Relaxed surfaces of FeMnLiO4 (P4122)

Miller indices refer to the conventional cell with roughly a = 5.8 Å, c = 8.3 Å. A slab's termination, or an adsorbate's site, needn't be the most stable one. Unless it was free, the lattice is the bulk crystal's, which may come from another functional.

A (001) slab with OH added as an adsorbate (Fe8HLi8Mn8O33, net moment 15 μB), relaxed in HSE06+D4 with the first 29 atoms held:
58
Lattice="8.257 0 0 0 8.257 0 0 0 22.4728" pbc="T T F"
Li 3.301 1.362 6.553
O 7.468 2.979 6.762
O 3.266 7.267 6.755
O 1.052 1.272 6.917
O 2.882 3.254 6.945
O 4.993 5.442 6.905
O 6.948 7.425 6.924
Fe 7.37 1.104 7.03
Fe 3.092 5.356 7.039
O 5.156 0.93 7.077
Mn 0.972 3.1 7.107
O 1.077 5.016 7.139
Mn 5.077 7.233 7.062
Li 6.236 4.148 7.724
Li 1.998 8.16 7.972
Fe 3.197 3.136 8.903
O 1.086 3.24 8.903
Fe 7.226 7.162 8.854
O 5.176 7.377 8.858
O 7.053 0.945 8.952
O 3.25 1.099 9.044
Mn 5.174 1.067 8.954
O 5.14 2.925 9.019
O 2.901 5.122 8.986
Mn 1.012 5.172 9.001
O 0.932 7.037 9.041
O 7.354 5.185 9.106
Li 8.241 2.063 9.977
Li 4.145 6.192 9.995
O 1.238 0.966 10.919
Mn 3.101 1.075 10.941
O 5.014 1.063 10.859
O 3.213 2.915 10.912
O 0.887 5.226 10.903
O 7.267 7.036 10.934
O 5.346 5.08 11.015
Mn 7.234 5.14 11.002
Fe 0.939 7.251 11.015
Fe 5.237 3.04 11.08
O 7.214 3.256 11.131
O 3.041 7.388 11.081
Li 2.128 4.085 12.005
Li 6.169 8.243 12.121
O 2.944 0.946 12.827
Fe 1.024 1.182 12.895
O 7.248 5.074 12.876
Fe 5.042 5.242 12.924
Mn 3.16 7.263 12.863
O 7.525 1.246 13.001
O 0.961 2.93 13.04
O 5.441 3.299 13.033
O 1.202 7.487 13.02
Mn 7.318 3.146 13.092
O 3.113 5.467 13.053
O 4.913 7.154 13.151
Li 0.443 5.897 13.685
O 7.379 3.291 14.894
H 6.506 3.088 15.239
